Relaxed point defects in BaSiP2 (I-42d)

Each is one defect in a periodic cell, named by the atoms that it adds and removes. Nearby atoms may have rearranged, and its site needn't be the most stable one. Unless it was free, the lattice is the bulk crystal's, which may come from another functional.

P in place of one Si atom (Ba32P65Si31, charge +1), relaxed in r2SCAN:
128
Lattice="0 0 15.7774 0 -14.1596 7.8887 14.1596 0 7.8887" pbc="T T T"
P 1.709 -0.992 2.954
Ba 3.547 -3.538 3.963
Si 7.078 -0.004 3.962
P 1.013 -5.302 4.91
P 6.071 -1.77 4.949
Ba 3.541 -7.084 5.919
Si 0.043 -3.523 5.903
Si 7.085 -3.539 5.927
Ba 3.575 0 5.962
P 1.761 -9.6 6.906
P 5.309 -4.549 6.903
P 1.783 -2.512 6.908
P 8.857 -2.531 6.911
Si 3.533 -10.606 7.892
Ba 7.074 -7.08 7.892
Si 3.549 -3.537 7.895
P 2.508 -12.374 8.877
P 4.546 -8.846 8.884
P 2.527 -5.301 8.876
P 9.606 -5.314 8.883
P 4.556 -1.764 8.88
P 11.645 -1.787 8.879
Si 3.519 -14.114 9.885
Ba 7.076 -10.614 9.869
Si 3.536 -7.072 9.861
Ba 7.076 -3.546 9.87
Si 3.542 -0.001 9.872
Si 10.632 -0.047 9.884
P 1.766 -8.085 10.839
P 12.387 -6.075 10.835
P 5.3 -13.142 10.873
P 8.847 -8.091 10.856
P 5.305 -6.069 10.855
P 1.769 -1.009 10.857
P 8.853 -1.018 10.875
Ba 3.536 -10.607 11.822
Ba 10.613 -10.62 11.842
Si 0 -7.078 11.825
Si 7.076 -7.08 11.838
Ba 10.615 -3.553 11.823
Ba 3.538 -3.538 11.842
P 14.155 -0.001 11.838
P 0.986 -12.447 12.832
P 8.088 -12.396 12.837
P 6.07 -8.855 12.824
P 13.142 -8.844 12.821
P 1.01 -5.317 12.821
P 8.083 -5.306 12.823
P 6.063 -1.766 12.835
P 13.164 -1.714 12.833
Si 7.081 -10.621 13.815
Si 14.156 -10.613 13.804
Ba 3.547 -7.079 13.806
Ba 10.606 -7.082 13.805
Si 7.072 -3.539 13.814
Ba 3.529 0 13.804
Ba 10.575 -0.002 13.85
P 1.777 -9.667 14.717
P 12.376 -4.493 14.72
P 5.32 -11.633 14.81
P 12.39 -11.627 14.794
P 8.85 -9.62 14.811
P 5.305 -4.541 14.813
P 1.764 -2.534 14.793
P 8.833 -2.527 14.808
Ba 7.11 -14.151 15.813
Si 3.537 -10.634 15.776
Si 10.631 -10.617 15.789
Ba 0.003 -7.115 15.75
Ba 7.075 -7.08 15.782
Ba 14.148 -7.043 15.751
Si 3.523 -3.544 15.789
Si 10.613 -3.526 15.777
Ba 7.042 -0.009 15.812
Ba 14.155 0.001 15.817
P 2.527 -12.394 16.772
P 9.662 -12.38 16.844
P 4.536 -8.853 16.752
P 11.629 -8.836 16.757
P 2.523 -5.325 16.755
P 9.613 -5.307 16.75
P 4.49 -1.781 16.845
P 11.623 -1.766 16.773
Ba 14.154 -10.581 17.714
Si 3.535 -7.086 17.749
Si 10.616 -7.074 17.749
Ba 7.073 -10.61 17.759
Ba 7.079 -3.549 17.758
Ba 14.157 -3.536 17.762
Si 10.609 0 17.761
P 12.443 -13.169 18.732
P 5.314 -13.147 18.74
P 1.761 -8.093 18.729
P 8.851 -8.085 18.742
P 5.301 -6.076 18.741
P 12.392 -6.068 18.727
P 8.84 -1.014 18.744
Si 7.074 -14.157 19.739
Ba 3.535 -10.617 19.722
Ba 10.603 -10.618 19.741
Si 7.076 -7.081 19.728
Ba 10.617 -3.542 19.723
Si 14.155 -0.001 19.729
P 1.006 -12.386 20.71
P 8.08 -12.391 20.728
P 6.065 -8.852 20.71
P 13.137 -8.858 20.688
P 8.086 -5.309 20.71
P 13.147 -1.775 20.711
Si 7.068 -10.62 21.705
Si 14.109 -10.637 21.679
Ba 10.611 -7.08 21.695
Si 14.156 -3.548 21.693
Ba 10.623 -0.002 21.692
P 5.297 -11.629 22.691
P 12.369 -11.648 22.687
P 8.842 -9.61 22.681
P 12.393 -4.56 22.687
Ba 14.157 -0.001 23.636
Si 10.602 -10.623 23.673
Si 10.62 -3.554 23.67
P 9.596 -12.396 24.658
P 11.624 -8.86 24.654
Si 10.616 -7.088 25.639
Ba 14.158 -3.581 25.603
Ba 14.152 -10.63 25.652
P 12.382 -13.152 26.635
Si 14.151 -7.082 27.602
